Relaxed structures: AlP/AlAs0.375P0.625 on GaAs0.5P0.5(001)

Each layer is strained to the substrate's lattice, and an alloy is one quasirandom cell.

Bulk AlP, strained in its (001) plane (AlP), relaxed in r2SCAN+rVV10:
{"group": "I-4m2", "cell": {"a": 3.919, "c": 5.382}, "sites": [["Al", "2a", 0, 0, 0], ["P", "2d", 0, 0.5, 0.75]]}

A superlattice of the two layers (48 Al, 11 As and 37 P atoms), relaxed in r2SCAN:
96
Lattice="7.839 0 0 0 7.839 0 0 0 32.7344" pbc="T T T"
Al 3.93 3.923 0.724
Al 7.828 3.955 0.695
Al 3.93 7.836 0.724
Al 7.828 7.803 0.695
P 1.952 3.926 2.041
P 1.952 7.833 2.041
P 5.887 3.926 2.063
P 5.887 7.832 2.063
Al 1.951 1.96 3.381
Al 5.887 1.96 3.394
Al 1.959 5.879 3.393
Al 5.88 5.879 3.407
P 0.003 1.96 4.738
P 3.916 1.96 4.723
P 0.003 5.879 4.74
P 3.916 5.879 4.738
Al 0.001 0.001 6.078
Al 3.918 0.003 6.073
Al 0.001 3.919 6.078
Al 3.918 3.916 6.073
P 1.961 0.001 7.417
P 5.878 0.001 7.417
P 1.961 3.918 7.417
P 5.878 3.918 7.417
Al 1.96 1.96 8.757
Al 5.879 1.96 8.76
Al 1.96 5.879 8.755
Al 5.879 5.879 8.759
P 0.003 1.96 10.099
P 3.917 1.96 10.099
P 0.003 5.879 10.1
P 3.917 5.879 10.099
Al 0.005 0.001 11.441
Al 3.915 0 11.439
Al 0.005 3.918 11.441
Al 3.915 3.92 11.439
P 1.961 0.002 12.793
P 5.878 0.002 12.77
P 1.961 3.918 12.793
P 5.878 3.918 12.77
Al 1.966 1.96 14.143
Al 5.873 1.96 14.111
Al 1.96 5.879 14.134
Al 5.88 5.879 14.103
P 3.936 1.96 15.48
P 7.823 1.96 15.461
P 3.936 5.879 15.461
P 7.823 5.879 15.459
Al 7.795 0 16.799
Al 3.965 3.931 16.815
Al 7.795 3.919 16.799
Al 3.965 7.828 16.815
As 1.954 3.928 18.194
P 5.887 3.928 18.201
As 1.954 7.83 18.194
P 5.887 7.831 18.201
Al 5.882 1.96 19.537
Al 1.959 1.96 19.608
Al 1.92 5.879 19.64
Al 5.918 5.879 19.57
As 3.938 1.96 21.009
As 7.822 1.96 21.008
As 3.935 5.879 21.003
P 7.822 5.879 20.992
Al 3.925 3.923 22.442
Al 7.833 3.969 22.393
Al 3.925 7.835 22.442
Al 7.833 7.789 22.393
P 1.944 3.935 23.761
P 5.895 3.935 23.76
P 1.944 7.824 23.761
P 5.895 7.824 23.76
Al 1.911 1.96 25.089
Al 5.925 1.96 25.072
Al 1.956 5.879 25.133
Al 5.883 5.879 25.116
As 3.93 1.96 26.47
P 7.826 1.96 26.469
P 3.932 5.879 26.466
P 7.827 5.879 26.468
Al 7.798 3.922 27.811
Al 7.798 7.836 27.811
Al 3.963 3.969 27.857
Al 3.963 7.79 27.857
As 1.945 3.937 29.224
P 5.896 3.936 29.224
As 1.945 7.821 29.224
P 5.896 7.823 29.224
Al 5.883 1.96 30.549
Al 1.959 1.96 30.627
Al 5.932 5.879 30.603
Al 1.906 5.879 30.681
As 3.941 1.96 32.023
As 7.819 1.96 32.026
As 3.939 5.879 32.021
P 7.818 5.879 32.044
